Relaxed point defects in BaPtTeO6 (P312)

Each is one defect in a periodic cell, named by the atoms that it adds and removes. Nearby atoms may have rearranged, and its site needn't be the most stable one. Unless it was free, the lattice is the bulk crystal's, which may come from another functional.

One O vacancy (Ba8O47Pt8Te8, charge +2), loosely relaxed in r2SCAN:
71
Lattice="-5.2555 -9.1028 0 -10.511 0 0 0 0 -11.6626" pbc="T T T"
O -12.105 -6.23 -9.973
O -6.716 -2.586 -9.994
O -7.152 -9.056 -9.79
O -14.766 -7.466 -9.813
O -9.422 -7.421 -9.845
O -6.916 -6.227 -9.812
O -4.575 -4.453 -9.85
O -12.176 -2.919 -9.781
O -9.646 -1.782 -9.787
O -4.29 -1.635 -9.767
O -7.347 -0.012 -9.808
O -9.738 -4.488 -9.71
Te -13.05 -7.464 -8.941
Pt -10.446 -6.084 -8.752
Pt -5.223 -6.048 -8.762
Pt -7.956 -1.703 -8.766
Te -7.832 -7.576 -8.74
Te -10.611 -3.076 -8.695
Te -5.207 -2.987 -8.734
Pt -2.616 -1.489 -8.694
O -11.533 -7.532 -7.756
O -5.973 -4.489 -7.757
O -6.214 -7.407 -7.663
O -14.027 -6.332 -7.69
O -8.497 -9.015 -7.621
O -8.803 -6.281 -7.644
O -11.192 -4.57 -7.627
O -3.657 -2.845 -7.607
O -6.283 -1.809 -7.628
O -11.453 -1.745 -7.59
O -8.981 -2.742 -7.544
Ba -7.851 -4.58 -5.767
Ba -2.643 -4.548 -5.754
Ba -5.2 -0.027 -5.78
Ba -5.349 -9.092 -5.723
O -12.491 -9.051 -4.035
O -7.233 -9.057 -3.998
O -14.741 -7.418 -4.019
O -9.485 -7.44 -3.996
O -12.193 -6.283 -4.013
O -6.947 -6.299 -4.002
O -9.844 -4.507 -4.011
O -4.615 -4.505 -4.008
O -12.12 -2.877 -4.015
O -6.874 -2.876 -4.016
O -9.588 -1.726 -4.02
O -4.324 -1.742 -4.016
Te -13.138 -7.586 -2.927
Te -7.892 -7.59 -2.898
Pt -10.511 -6.074 -2.918
Pt -5.261 -6.074 -2.913
Te -10.515 -3.043 -2.929
Te -5.281 -3.036 -2.925
Pt -7.897 -1.512 -2.934
Pt -2.643 -1.526 -2.92
O -8.55 -9.062 -1.817
O -13.811 -9.048 -1.843
O -11.538 -7.438 -1.835
O -6.284 -7.434 -1.82
O -14.074 -6.277 -1.835
O -8.826 -6.277 -1.819
O -11.172 -4.505 -1.834
O -5.925 -4.502 -1.823
O -8.92 -2.864 -1.832
O -3.684 -2.862 -1.836
O -11.466 -1.747 -1.832
O -6.21 -1.718 -1.844
Ba -7.888 -4.553 -0.06
Ba -2.65 -4.482 -0.111
Ba -10.532 -0.045 -0.075
Ba -5.256 -0.019 -0.043

One O vacancy (Ba8O47Pt8Te8, charge +1, atomic moments summing to 0.8 μB), loosely relaxed in r2SCAN:
71
Lattice="-5.2555 -9.1028 0 -10.511 0 0 0 0 -11.6626" pbc="T T T"
O -12.529 -9.066 -9.928
O -12.177 -6.227 -9.874
O -6.801 -2.753 -9.911
O -7.2 -9.048 -9.819
O -14.777 -7.46 -9.809
O -9.456 -7.402 -9.845
O -6.92 -6.238 -9.815
O -4.569 -4.474 -9.805
O -12.156 -2.91 -9.772
O -9.653 -1.708 -9.776
O -4.317 -1.683 -9.801
O -9.796 -4.47 -9.741
Te -13.075 -7.565 -8.887
Te -7.855 -7.571 -8.749
Pt -10.479 -6.063 -8.734
Pt -5.235 -6.067 -8.728
Te -10.569 -3.031 -8.683
Te -5.271 -2.995 -8.735
Pt -7.976 -1.509 -8.713
Pt -2.644 -1.496 -8.713
O -11.521 -7.523 -7.725
O -8.806 -6.267 -7.656
O -5.946 -4.496 -7.687
O -8.539 -9.013 -7.648
O -6.251 -7.434 -7.65
O -14.064 -6.396 -7.635
O -11.179 -4.523 -7.608
O -8.972 -2.761 -7.559
O -3.693 -2.837 -7.615
O -11.483 -1.717 -7.597
O -6.258 -1.731 -7.63
Ba -2.656 -4.55 -5.802
Ba -7.876 -4.538 -5.814
Ba -5.199 -0.048 -5.804
Ba -0.017 -0.002 -5.782
O -7.215 -9.062 -4.032
O -12.477 -9.049 -4.034
O -14.732 -7.421 -4.025
O -9.48 -7.442 -4.011
O -12.193 -6.277 -4.012
O -6.94 -6.289 -4.023
O -9.833 -4.516 -4.014
O -4.594 -4.505 -4.001
O -12.103 -2.896 -4.022
O -6.854 -2.885 -4.01
O -4.313 -1.753 -4.018
O -9.57 -1.739 -4.03
Te -13.132 -7.587 -2.93
Te -7.875 -7.592 -2.93
Pt -10.504 -6.08 -2.921
Pt -5.255 -6.077 -2.921
Te -10.499 -3.051 -2.934
Te -5.262 -3.042 -2.917
Pt -7.883 -1.517 -2.936
Pt -2.622 -1.534 -2.939
O -13.811 -9.051 -1.853
O -11.44 -1.74 -1.854
O -8.532 -9.063 -1.849
O -11.534 -7.442 -1.835
O -6.276 -7.446 -1.842
O -14.07 -6.28 -1.837
O -8.808 -6.287 -1.834
O -11.164 -4.507 -1.834
O -5.917 -4.508 -1.822
O -8.904 -2.876 -1.842
O -3.658 -2.869 -1.835
O -6.192 -1.721 -1.843
Ba -2.646 -4.499 -0.051
Ba -7.891 -4.539 -0.016
Ba -10.523 -0.036 -0.05
Ba -5.208 -0.023 -0.039

One Ba vacancy (Ba7O48Pt8Te8, charge -1, atomic moments summing to 0.9 μB), loosely relaxed in r2SCAN:
71
Lattice="-5.2555 -9.1028 0 -10.511 0 0 0 0 -11.6626" pbc="T T T"
O -12.423 -9.051 -9.792
O -7.222 -9.08 -9.828
O -14.762 -7.415 -9.831
O -9.497 -7.434 -9.841
O -12.203 -6.265 -9.84
O -6.97 -6.241 -9.795
O -9.83 -4.508 -9.836
O -4.597 -4.501 -9.809
O -12.135 -2.92 -9.794
O -6.852 -2.873 -9.809
O -9.548 -1.713 -9.828
O -4.315 -1.735 -9.81
Te -13.164 -7.584 -8.769
Te -7.877 -7.608 -8.768
Te -10.496 -3.014 -8.77
Pt -10.514 -6.069 -8.747
Pt -5.263 -6.082 -8.733
Te -5.255 -3.036 -8.712
Pt -7.889 -1.505 -8.731
Pt -2.615 -1.517 -8.732
O -11.566 -7.401 -7.653
O -8.828 -6.311 -7.655
O -11.137 -4.487 -7.654
O -13.798 -9.05 -7.642
O -8.546 -9.058 -7.643
O -6.285 -7.428 -7.646
O -14.084 -6.277 -7.645
O -5.931 -4.498 -7.634
O -8.906 -2.866 -7.642
O -3.649 -2.891 -7.636
O -11.449 -1.727 -7.646
O -6.181 -1.719 -7.634
Ba -10.513 -9.062 -5.833
Ba -13.104 -4.574 -5.833
Ba -7.919 -4.57 -5.833
Ba -10.509 0.001 -5.833
O -12.478 -9.059 -4.021
O -7.221 -9.051 -4.022
O -14.738 -7.426 -4.024
O -9.457 -7.404 -4.013
O -12.193 -6.316 -4.013
O -6.937 -6.28 -4.025
O -9.88 -4.491 -4.01
O -4.578 -4.496 -4.032
O -12.117 -2.873 -4.022
O -6.86 -2.89 -4.032
O -9.574 -1.731 -4.023
O -4.327 -1.717 -4.031
Te -5.256 -3.034 -2.955
Te -13.151 -7.608 -2.897
Te -7.859 -7.584 -2.897
Pt -10.513 -6.072 -2.92
Pt -5.249 -6.079 -2.935
Te -10.526 -3.016 -2.898
Pt -7.898 -1.518 -2.934
Pt -2.62 -1.505 -2.934
O -8.596 -9.05 -1.872
O -14.051 -6.234 -1.875
O -5.913 -4.498 -1.857
O -8.888 -2.917 -1.872
O -3.659 -2.871 -1.858
O -6.195 -1.732 -1.858
O -13.803 -9.077 -1.837
O -11.528 -7.435 -1.826
O -6.258 -7.415 -1.84
O -8.819 -6.261 -1.83
O -11.185 -4.508 -1.826
O -11.472 -1.714 -1.839
Ba -7.859 -4.537 -0.003
Ba -2.652 -4.538 -0.003
Ba -5.255 -0.027 -0.004

One Te vacancy (Ba8O48Pt8Te7, charge -6, atomic moments summing to 1.8 μB), loosely relaxed in r2SCAN:
71
Lattice="-5.2555 -9.1028 0 -10.511 0 0 0 0 -11.6626" pbc="T T T"
Ba -13.083 -4.567 -11.581
Ba -7.915 -4.53 -11.637
Ba -10.473 -9.068 -11.544
Ba -10.549 -0.093 -11.548
O -7.502 -8.981 -10.003
O -11.901 -2.657 -10.012
O -4.214 -1.999 -10.008
O -4.769 -7.577 -9.907
O -7.161 -6.276 -9.837
O -12.078 -5.745 -9.809
O -4.539 -4.752 -9.787
O -9.76 -4.328 -9.832
O -6.723 -3.063 -9.848
O -9.348 -1.596 -9.758
O -6.797 -0.348 -9.841
O -9.719 -7.326 -9.73
Pt -2.614 -1.516 -8.876
Te -8.083 -7.574 -8.76
Te -5.134 -3.225 -8.781
Te -10.393 -2.863 -8.76
Pt -5.369 -6.249 -8.686
Pt -10.6 -5.862 -8.625
Pt -7.64 -1.563 -8.648
O -3.451 -3.032 -7.804
O -0.885 -1.49 -7.799
O -3.489 -0.036 -7.786
O -6.497 -7.585 -7.686
O -11.203 -4.204 -7.664
O -5.91 -1.868 -7.67
O -5.858 -4.521 -7.577
O -8.912 -2.857 -7.555
O -8.837 -6.318 -7.535
O -4.064 -6.486 -7.282
O -11.462 -6.843 -7.197
O -8.072 -0.324 -7.22
Ba -15.406 -8.853 -6.111
Ba -10.887 -8.934 -6.093
Ba -13.067 -4.977 -6.062
Ba -7.86 -4.559 -5.907
O -9.895 -4.321 -4.26
O -6.921 -6.297 -4.061
O -1.7 -2.93 -4.057
O -7.118 -9.099 -4.028
O -9.42 -7.53 -4.024
O -14.706 -7.391 -3.958
O -4.61 -4.451 -4.039
O -6.912 -2.839 -4.025
O -9.645 -1.597 -3.995
O -4.389 -1.647 -4.024
O -12.462 -9.009 -3.885
O -12.183 -6.342 -3.906
Te -7.816 -7.641 -2.966
Te -10.556 -3.052 -3.042
Te -5.293 -2.982 -2.96
Pt -2.65 -1.534 -2.967
Pt -10.406 -6.141 -2.914
Pt -5.257 -6.029 -2.939
Pt -7.953 -1.492 -2.912
Te -13.149 -7.565 -2.779
O -6.215 -7.454 -1.87
O -8.682 -6.307 -1.856
O -11.118 -4.505 -1.889
O -5.986 -4.456 -1.882
O -8.953 -2.921 -1.913
O -3.699 -2.866 -1.861
O -11.49 -1.778 -1.882
O -13.954 -9.074 -1.823
O -8.496 -9.064 -1.835
O -3.621 -6.198 -1.797
O -6.239 -1.715 -1.826
O -11.763 -7.448 -1.524

One Te vacancy (Ba8O48Pt8Te7, charge -4, atomic moments summing to 1.8 μB), loosely relaxed in r2SCAN:
71
Lattice="-5.2555 -9.1028 0 -10.511 0 0 0 0 -11.6626" pbc="T T T"
Ba -7.884 -4.561 -11.601
Ba -15.591 -9.037 -11.5
Ba -10.665 -8.981 -11.507
Ba -13.162 -4.701 -11.514
O -11.869 -6.184 -10.122
O -4.502 -7.258 -9.99
O -7.273 -0.287 -10.047
O -7.025 -6.281 -9.86
O -9.811 -4.416 -9.883
O -6.797 -2.961 -9.879
O -12.102 -2.857 -9.852
O -4.302 -1.746 -9.858
O -7.223 -9.049 -9.841
O -9.488 -7.461 -9.81
O -4.537 -4.518 -9.767
O -9.592 -1.698 -9.781
Pt -10.533 -6.073 -8.78
Te -5.25 -3.052 -8.751
Pt -2.625 -1.515 -8.752
Te -7.897 -7.577 -8.746
Pt -5.254 -6.088 -8.71
Te -10.499 -3.033 -8.746
Pt -7.868 -1.521 -8.741
O -8.562 -9.059 -7.659
O -6.31 -7.463 -7.675
O -11.229 -4.49 -7.729
O -3.64 -2.877 -7.658
O -6.142 -1.709 -7.712
O -8.767 -6.286 -7.624
O -5.948 -4.422 -7.607
O -8.956 -2.954 -7.613
O -11.45 -1.722 -7.65
O -11.311 -7.217 -7.488
O -3.916 -6.207 -7.369
O -8.447 -0.292 -7.421
Ba -15.594 -8.968 -5.998
Ba -10.711 -9.021 -6.004
Ba -13.114 -4.727 -5.989
Ba -7.879 -4.563 -5.897
O -12.477 -9.045 -3.991
O -7.18 -9.05 -3.999
O -14.742 -7.427 -3.984
O -9.483 -7.434 -4.016
O -12.203 -6.277 -4
O -6.953 -6.265 -3.992
O -9.833 -4.489 -4.001
O -4.581 -4.493 -4.005
O -12.134 -2.901 -4.001
O -6.863 -2.89 -3.996
O -9.583 -1.715 -4.008
O -4.332 -1.692 -4.004
Te -13.139 -7.579 -2.911
Te -7.882 -7.605 -2.919
Pt -10.504 -6.061 -2.923
Pt -5.26 -6.058 -2.909
Te -10.531 -3.02 -2.92
Te -5.24 -3.017 -2.919
Pt -7.886 -1.52 -2.915
Pt -2.629 -1.511 -2.921
O -13.8 -9.046 -1.83
O -8.582 -9.05 -1.837
O -11.533 -7.424 -1.842
O -6.283 -7.43 -1.819
O -14.072 -6.268 -1.83
O -8.808 -6.263 -1.844
O -11.185 -4.494 -1.829
O -5.933 -4.485 -1.834
O -8.91 -2.89 -1.838
O -3.638 -2.892 -1.837
O -11.437 -1.694 -1.836
O -6.187 -1.713 -1.827

One Te vacancy (Ba8O48Pt8Te7, charge -2, atomic moments summing to 3.4 μB), loosely relaxed in r2SCAN:
71
Lattice="-5.2555 -9.1028 0 -10.511 0 0 0 0 -11.6626" pbc="T T T"
Ba -15.686 -9.075 -11.584
Ba -10.557 -9.042 -11.607
Ba -13.172 -4.615 -11.597
Ba -7.883 -4.556 -11.63
O -4.531 -7.295 -9.973
O -11.914 -6.101 -10.018
O -7.197 -0.281 -9.994
O -7.241 -9.05 -9.852
O -12.101 -2.858 -9.852
O -4.312 -1.749 -9.851
O -9.499 -7.448 -9.822
O -7.002 -6.269 -9.841
O -9.815 -4.453 -9.838
O -4.541 -4.517 -9.786
O -6.825 -2.943 -9.844
O -9.581 -1.698 -9.799
Te -7.89 -7.578 -8.751
Pt -10.535 -6.089 -8.753
Pt -7.857 -1.494 -8.751
Pt -2.63 -1.517 -8.751
Pt -5.234 -6.094 -8.73
Te -5.253 -3.054 -8.745
Te -10.507 -3.03 -8.747
O -8.556 -9.051 -7.661
O -6.288 -7.465 -7.682
O -8.775 -6.272 -7.653
O -11.212 -4.495 -7.7
O -8.928 -2.923 -7.655
O -11.454 -1.726 -7.651
O -6.161 -1.707 -7.688
O -5.95 -4.459 -7.639
O -3.653 -2.868 -7.648
O -11.274 -7.277 -7.527
O -8.538 -0.292 -7.492
O -3.886 -6.15 -7.434
Ba -10.603 -9.075 -5.9
Ba -15.696 -9.023 -5.907
Ba -13.12 -4.63 -5.903
Ba -7.885 -4.558 -5.868
O -12.477 -9.048 -3.997
O -7.194 -9.05 -4.003
O -14.741 -7.426 -3.991
O -9.483 -7.432 -4.009
O -12.201 -6.278 -4
O -6.949 -6.269 -4
O -9.839 -4.495 -4.002
O -4.582 -4.494 -4.003
O -12.126 -2.892 -4.001
O -6.86 -2.884 -4.005
O -9.581 -1.722 -4.008
O -4.324 -1.706 -4.007
Te -13.139 -7.583 -2.911
Te -7.88 -7.595 -2.919
Pt -10.506 -6.065 -2.918
Pt -5.257 -6.061 -2.912
Te -10.524 -3.028 -2.917
Te -5.248 -3.022 -2.921
Pt -7.886 -1.52 -2.918
Pt -2.627 -1.512 -2.92
O -13.804 -9.05 -1.83
O -8.563 -9.05 -1.835
O -11.534 -7.428 -1.835
O -6.28 -7.429 -1.824
O -14.073 -6.272 -1.829
O -8.811 -6.27 -1.836
O -11.182 -4.497 -1.826
O -5.927 -4.488 -1.831
O -8.911 -2.884 -1.834
O -3.647 -2.879 -1.834
O -11.441 -1.706 -1.832
O -6.188 -1.714 -1.832

One Te vacancy (Ba8O48Pt8Te7, charge -5, atomic moments summing to 0.9 μB), loosely relaxed in r2SCAN:
71
Lattice="-5.2555 -9.1028 0 -10.511 0 0 0 0 -11.6626" pbc="T T T"
Ba -7.886 -4.56 -11.59
Ba -15.569 -9.029 -11.469
Ba -10.686 -8.964 -11.48
Ba -13.159 -4.723 -11.484
O -11.858 -6.177 -10.142
O -7.262 -0.31 -10.058
O -4.535 -7.258 -10.009
O -7.24 -9.043 -9.85
O -7.063 -6.292 -9.877
O -9.815 -4.384 -9.908
O -6.766 -2.978 -9.899
O -12.092 -2.837 -9.867
O -4.291 -1.759 -9.87
O -9.512 -7.464 -9.791
O -4.531 -4.536 -9.754
O -9.575 -1.685 -9.764
Pt -10.526 -6.046 -8.773
Te -5.232 -3.064 -8.754
Te -10.495 -3.018 -8.75
Pt -2.621 -1.512 -8.758
Te -7.919 -7.579 -8.744
Pt -5.29 -6.09 -8.703
Pt -7.846 -1.547 -8.731
O -8.582 -9.069 -7.663
O -6.338 -7.471 -7.681
O -11.239 -4.461 -7.743
O -3.617 -2.891 -7.667
O -11.443 -1.698 -7.659
O -6.112 -1.718 -7.723
O -8.763 -6.297 -7.598
O -5.939 -4.401 -7.583
O -8.97 -2.966 -7.595
O -11.33 -7.143 -7.429
O -8.375 -0.329 -7.355
O -3.971 -6.251 -7.32
Ba -10.771 -8.992 -6.052
Ba -15.543 -8.918 -6.048
Ba -13.109 -4.804 -6.039
Ba -7.873 -4.569 -5.911
O -12.476 -9.042 -3.984
O -7.171 -9.049 -4.002
O -14.741 -7.428 -3.974
O -9.482 -7.438 -4.016
O -12.203 -6.278 -3.991
O -6.953 -6.261 -3.991
O -9.828 -4.491 -4.002
O -4.579 -4.491 -4.006
O -12.137 -2.909 -4.005
O -6.867 -2.89 -3.997
O -9.585 -1.712 -4.01
O -4.337 -1.686 -4.006
Te -13.138 -7.579 -2.903
Te -7.879 -7.608 -2.922
Pt -10.498 -6.062 -2.923
Pt -5.261 -6.054 -2.908
Te -10.534 -3.02 -2.927
Te -5.24 -3.014 -2.924
Pt -7.888 -1.521 -2.916
Pt -2.627 -1.513 -2.927
O -8.581 -9.051 -1.841
O -13.8 -9.046 -1.829
O -11.531 -7.423 -1.84
O -6.281 -7.43 -1.821
O -14.071 -6.264 -1.829
O -8.802 -6.262 -1.848
O -11.184 -4.494 -1.834
O -5.938 -4.481 -1.838
O -8.91 -2.895 -1.845
O -3.638 -2.894 -1.842
O -11.435 -1.695 -1.84
O -6.186 -1.711 -1.83

One Te vacancy (Ba8O48Pt8Te7, charge -3, atomic moments summing to 2.6 μB), loosely relaxed in r2SCAN:
71
Lattice="-5.2555 -9.1028 0 -10.511 0 0 0 0 -11.6626" pbc="T T T"
Ba -15.647 -9.07 -11.551
Ba -10.605 -9.012 -11.555
Ba -13.168 -4.661 -11.556
Ba -7.881 -4.556 -11.616
O -11.872 -6.136 -10.075
O -4.522 -7.241 -10.029
O -7.244 -0.301 -10.041
O -9.8 -4.434 -9.855
O -12.1 -2.857 -9.855
O -6.822 -2.949 -9.853
O -4.307 -1.747 -9.854
O -7.233 -9.051 -9.846
O -9.5 -7.467 -9.799
O -7.021 -6.273 -9.847
O -4.547 -4.508 -9.787
O -9.592 -1.689 -9.787
Pt -10.539 -6.076 -8.759
Pt -2.626 -1.518 -8.751
Te -7.894 -7.58 -8.745
Pt -5.24 -6.092 -8.735
Te -10.5 -3.031 -8.748
Te -5.255 -3.049 -8.749
Pt -7.87 -1.497 -8.741
O -8.548 -9.059 -7.65
O -6.287 -7.47 -7.69
O -11.223 -4.485 -7.711
O -3.648 -2.876 -7.655
O -6.149 -1.705 -7.7
O -8.762 -6.273 -7.64
O -5.958 -4.446 -7.637
O -8.939 -2.942 -7.636
O -11.453 -1.727 -7.65
O -11.272 -7.213 -7.461
O -3.903 -6.156 -7.421
O -8.482 -0.305 -7.429
Ba -10.652 -9.053 -5.951
Ba -15.658 -9.007 -5.946
Ba -13.109 -4.683 -5.945
Ba -7.881 -4.556 -5.88
O -7.188 -9.052 -4
O -12.476 -9.049 -3.992
O -14.742 -7.428 -3.99
O -9.485 -7.436 -4.011
O -12.203 -6.279 -3.997
O -6.953 -6.269 -3.997
O -9.837 -4.494 -4
O -4.582 -4.495 -4.006
O -12.13 -2.898 -4.002
O -6.861 -2.887 -3.999
O -9.582 -1.72 -4.007
O -4.328 -1.7 -4.004
Te -13.141 -7.583 -2.911
Te -7.883 -7.601 -2.918
Pt -10.506 -6.065 -2.919
Pt -5.26 -6.061 -2.913
Te -10.528 -3.026 -2.918
Te -5.243 -3.021 -2.919
Pt -7.886 -1.521 -2.915
Pt -2.628 -1.514 -2.92
O -8.573 -9.052 -1.835
O -13.804 -9.049 -1.831
O -11.536 -7.427 -1.836
O -6.282 -7.431 -1.822
O -14.074 -6.271 -1.832
O -8.81 -6.268 -1.838
O -11.185 -4.497 -1.827
O -5.93 -4.489 -1.834
O -8.912 -2.888 -1.835
O -3.641 -2.889 -1.836
O -11.44 -1.702 -1.835
O -6.187 -1.715 -1.828

One Te vacancy (Ba8O48Pt8Te7, charge -1, atomic moments summing to 2.6 μB), loosely relaxed in r2SCAN:
71
Lattice="-5.2555 -9.1028 0 -10.511 0 0 0 0 -11.6626" pbc="T T T"
Ba -2.664 -4.58 -11.649
Ba -7.881 -4.539 -11.647
Ba -0.012 -0.007 -11.643
O -4.546 -7.316 -10.03
O -7.299 -9.06 -9.869
O -7.04 -6.291 -9.866
O -7.157 -0.202 -9.935
O -9.569 -7.446 -9.782
O -12.027 -6.045 -9.833
O -4.561 -4.521 -9.824
O -9.833 -4.444 -9.818
O -12.095 -2.872 -9.819
O -6.821 -2.894 -9.841
O -9.549 -1.678 -9.818
O -4.332 -1.737 -9.805
Te -7.916 -7.58 -8.758
Pt -5.238 -6.12 -8.78
Pt -7.83 -1.463 -8.752
Pt -10.557 -6.033 -8.706
Te -5.249 -3.083 -8.733
Te -10.479 -2.99 -8.734
Pt -2.638 -1.519 -8.732
O -8.565 -9.051 -7.652
O -6.293 -7.48 -7.713
O -8.793 -6.266 -7.656
O -5.949 -4.508 -7.666
O -8.892 -2.846 -7.654
O -11.444 -1.702 -7.653
O -3.799 -6.16 -7.576
O -11.109 -4.455 -7.606
O -3.655 -2.885 -7.634
O -6.21 -1.77 -7.637
O -11.28 -7.271 -7.494
O -8.514 -0.191 -7.539
Ba -10.595 -9.094 -5.867
Ba -15.696 -9.011 -5.89
Ba -13.142 -4.717 -5.905
Ba -7.889 -4.536 -5.861
O -12.472 -9.053 -3.978
O -7.188 -9.052 -4.024
O -14.727 -7.427 -3.985
O -9.477 -7.442 -4.008
O -12.198 -6.294 -3.976
O -6.932 -6.267 -4.019
O -9.841 -4.522 -4.006
O -4.575 -4.489 -4.004
O -12.131 -2.912 -4.022
O -6.864 -2.878 -4.008
O -9.583 -1.733 -4.016
O -4.328 -1.708 -4.017
Te -13.135 -7.594 -2.887
Te -7.863 -7.588 -2.94
Pt -10.503 -6.084 -2.905
Pt -5.246 -6.057 -2.916
Te -10.525 -3.049 -2.938
Te -5.254 -3.021 -2.929
Pt -7.898 -1.524 -2.912
Pt -2.623 -1.522 -2.945
O -8.529 -9.052 -1.85
O -11.449 -1.731 -1.853
O -13.812 -9.06 -1.812
O -11.53 -7.438 -1.799
O -6.272 -7.43 -1.839
O -14.07 -6.27 -1.821
O -8.796 -6.285 -1.834
O -11.181 -4.51 -1.829
O -5.918 -4.485 -1.833
O -8.925 -2.894 -1.839
O -3.652 -2.864 -1.838
O -6.193 -1.717 -1.833
Ba -5.183 -0.008 -0.007

One Pt vacancy (Ba8O48Pt7Te8, charge -4), loosely relaxed in r2SCAN:
71
Lattice="-5.2555 -9.1028 0 -10.511 0 0 0 0 -11.6626" pbc="T T T"
Ba -5.272 -8.889 -11.49
Ba -2.792 -4.67 -11.491
Ba -7.698 -4.635 -11.495
Ba -5.254 -0.003 -11.524
O -14.471 -7.341 -10.081
O -7.003 -6.567 -10.116
O -4.802 -4.315 -10.095
O -12.413 -9.075 -9.783
O -7.171 -9.094 -9.777
O -9.535 -7.465 -9.793
O -12.198 -6.213 -9.762
O -9.829 -4.484 -9.843
O -12.112 -2.9 -9.838
O -6.914 -2.907 -9.771
O -9.593 -1.715 -9.841
O -4.329 -1.668 -9.785
Te -7.799 -7.534 -8.759
Te -13.221 -7.543 -8.738
Pt -10.509 -6.072 -8.749
Te -5.252 -3.136 -8.748
Te -10.51 -3.031 -8.749
Pt -7.875 -1.518 -8.748
Pt -2.634 -1.513 -8.747
O -13.847 -9.1 -7.716
O -8.604 -9.066 -7.711
O -11.484 -7.466 -7.706
O -8.821 -6.204 -7.736
O -11.195 -4.483 -7.656
O -8.91 -2.904 -7.658
O -3.593 -2.898 -7.719
O -11.423 -1.71 -7.659
O -6.182 -1.673 -7.706
O -6.549 -7.333 -7.415
O -14.017 -6.575 -7.38
O -5.697 -4.315 -7.397
Ba -5.235 -8.885 -6.007
Ba -7.714 -4.669 -6.004
Ba -2.814 -4.637 -6.003
Ba -5.253 -0.005 -5.971
O -7.201 -9.05 -4.001
O -12.457 -9.049 -4.004
O -14.738 -7.435 -3.992
O -9.492 -7.439 -4.008
O -12.211 -6.263 -3.998
O -6.948 -6.279 -3.998
O -9.815 -4.498 -4
O -4.584 -4.497 -3.993
O -12.127 -2.903 -4
O -6.863 -2.892 -4.002
O -9.586 -1.7 -4.003
O -4.323 -1.717 -4.007
Te -13.128 -7.59 -2.914
Te -7.893 -7.592 -2.918
Pt -10.51 -6.056 -2.917
Pt -5.255 -6.069 -2.917
Te -10.51 -3.032 -2.919
Te -5.256 -3.023 -2.916
Pt -7.891 -1.521 -2.917
Pt -2.617 -1.522 -2.917
O -8.561 -9.051 -1.827
O -13.817 -9.049 -1.83
O -11.53 -7.435 -1.824
O -6.283 -7.433 -1.84
O -14.071 -6.274 -1.837
O -8.807 -6.261 -1.837
O -11.202 -4.497 -1.833
O -5.926 -4.496 -1.84
O -8.895 -2.899 -1.834
O -3.648 -2.89 -1.832
O -11.43 -1.697 -1.835
O -6.185 -1.713 -1.827

One Pt vacancy (Ba8O48Pt7Te8, charge -3, atomic moments summing to 0.9 μB), loosely relaxed in r2SCAN:
71
Lattice="-5.2555 -9.1028 0 -10.511 0 0 0 0 -11.6626" pbc="T T T"
Ba -5.253 -0.001 -11.586
Ba -5.286 -8.925 -11.531
Ba -2.758 -4.663 -11.533
Ba -7.72 -4.613 -11.534
O -14.482 -7.372 -10.081
O -7.013 -6.543 -10.109
O -4.777 -4.314 -10.095
O -12.41 -9.079 -9.776
O -7.18 -9.088 -9.778
O -9.537 -7.462 -9.789
O -12.2 -6.223 -9.765
O -9.838 -4.493 -9.837
O -12.114 -2.887 -9.835
O -6.903 -2.898 -9.778
O -9.578 -1.718 -9.835
O -4.328 -1.662 -9.777
Te -7.787 -7.528 -8.756
Te -13.235 -7.533 -8.736
Pt -10.513 -6.085 -8.75
Te -5.254 -3.151 -8.75
Te -10.51 -3.031 -8.749
Pt -7.86 -1.51 -8.748
Pt -2.644 -1.506 -8.747
O -13.835 -9.093 -7.712
O -8.602 -9.072 -7.711
O -11.48 -7.47 -7.715
O -8.825 -6.217 -7.733
O -11.185 -4.492 -7.66
O -8.905 -2.89 -7.664
O -3.603 -2.895 -7.721
O -11.436 -1.715 -7.663
O -6.183 -1.666 -7.713
O -6.538 -7.353 -7.413
O -14.005 -6.551 -7.382
O -5.732 -4.31 -7.399
Ba -5.227 -8.917 -5.968
Ba -7.749 -4.664 -5.964
Ba -2.792 -4.613 -5.963
Ba -5.253 -0.001 -5.909
O -12.461 -9.051 -4.005
O -7.205 -9.051 -4.003
O -14.738 -7.433 -3.993
O -9.49 -7.435 -4.009
O -12.208 -6.267 -4.001
O -6.947 -6.28 -3.998
O -9.818 -4.498 -4.002
O -4.585 -4.497 -3.993
O -12.124 -2.901 -4.003
O -6.861 -2.888 -4.004
O -9.584 -1.704 -4.005
O -4.32 -1.72 -4.008
Te -13.13 -7.59 -2.915
Te -7.891 -7.591 -2.918
Pt -10.51 -6.054 -2.917
Pt -5.255 -6.069 -2.916
Te -10.509 -3.032 -2.919
Te -5.255 -3.024 -2.917
Pt -7.892 -1.522 -2.917
Pt -2.616 -1.524 -2.917
O -8.557 -9.052 -1.827
O -13.814 -9.05 -1.828
O -11.531 -7.432 -1.824
O -6.284 -7.431 -1.839
O -14.072 -6.275 -1.837
O -8.81 -6.265 -1.834
O -11.199 -4.496 -1.832
O -5.924 -4.497 -1.839
O -8.897 -2.897 -1.832
O -3.649 -2.887 -1.829
O -11.432 -1.701 -1.834
O -6.187 -1.716 -1.827
